Relaxed point defects in Zr3SnO8 (P-1)

Each is one defect in a periodic cell, named by the atoms that it adds and removes. Nearby atoms may have rearranged, and its site needn't be the most stable one. Unless it was free, the lattice is the bulk crystal's, which may come from another functional.

One O vacancy (O63Sn8Zr24), relaxed in r2SCAN:
95
Lattice="1.5124 10.732 0.0343 -9.5573 5.5169 0.1609 -2.3994 -16.0323 10.2103" pbc="T T T"
Zr 0.181 9.631 0.242
Zr -0.527 4.237 0.272
Zr -5.76 4.313 0.29
Zr -5 9.667 0.308
O -2.137 0.746 1.002
O -1.404 6.106 1.033
O -6.555 6.169 1.077
O -5.785 11.536 1.094
O -4.555 2.57 1.338
O -9.021 8.007 1.334
O -4.185 5.233 1.444
O -3.779 7.936 1.353
O -8.181 13.414 1.434
O -9.311 5.326 1.524
O -3.424 10.602 1.494
O -8.568 10.736 1.54
O -1.792 3.447 1.614
O -1.008 8.791 1.619
O -6.935 3.485 1.69
O -6.196 8.83 1.654
Zr -0.915 1.622 2.406
Zr -0.19 6.934 2.416
Zr -6.128 1.629 2.496
Zr -5.389 7.003 2.506
Sn -4.159 -1.59 2.727
Sn -3.419 3.81 2.762
Sn -8.569 3.873 2.827
Sn -7.527 9.517 3.14
O -3.373 -3.314 3.589
O -2.612 2.074 3.611
O -7.836 2.047 3.654
O -0.567 -2.348 3.84
O 0.244 3.003 3.843
O -6.946 7.502 3.764
O -5.735 -2.294 3.899
O -0.357 0.377 3.924
O -4.979 3.039 3.916
O -1.128 -4.939 3.96
O -5.573 0.422 4.038
O -4.73 5.771 4.004
O -3.11 -0.576 4.129
O -7.473 4.846 4.208
O -2.304 4.774 4.152
Zr -4.618 -4.161 5.009
Zr -3.878 1.246 5.003
Zr -8.282 6.684 5.099
Zr -9.1 1.39 5.164
Zr -2.151 -6.474 5.269
Zr -1.428 -1.049 5.295
Zr -6.435 -1.046 5.444
Zr -5.809 4.356 5.389
O -2.951 -4.645 6.192
O -7.386 0.745 6.195
O -2.224 0.749 6.187
O -8.134 -4.598 6.273
O -5.685 -5.583 6.387
O -10.028 -0.159 6.42
O -4.902 -0.219 6.428
O -5.47 -2.834 6.481
O -4.741 2.517 6.492
O -9.345 5.239 6.484
O -10.639 -2.765 6.556
O -9.906 2.624 6.571
O -3.429 -7.276 6.71
O -7.83 -1.857 6.743
O -2.684 -1.903 6.731
O -7.119 3.473 6.753
Sn -2.64 -9.022 7.556
Sn -7.04 -3.601 7.641
Sn -1.905 -3.64 7.591
Sn -6.303 1.761 7.636
Zr -5.089 -6.804 7.899
Zr -10.243 -6.704 7.954
Zr -9.481 -1.363 7.973
Zr -4.306 -1.436 7.968
O -4.278 -8.668 8.707
O -9.443 -8.596 8.748
O -3.529 -3.296 8.745
O -1.121 -5.101 8.849
O -8.67 -3.212 8.789
O -2.263 -13.15 8.916
O -1.875 -10.464 8.853
O -7.041 -10.411 8.914
O -6.275 -5.041 8.945
O -1.502 -7.804 8.979
O -6.677 -7.749 9.04
O -5.913 -2.379 9.068
O -4.649 -11.35 9.333
O -3.913 -5.984 9.336
O -9.06 -5.897 9.375
O -8.31 -0.546 9.4
Zr -5.461 -9.496 10.099
Zr -4.71 -4.13 10.137
Zr -10.632 -9.381 10.172
Zr -9.872 -4.039 10.187
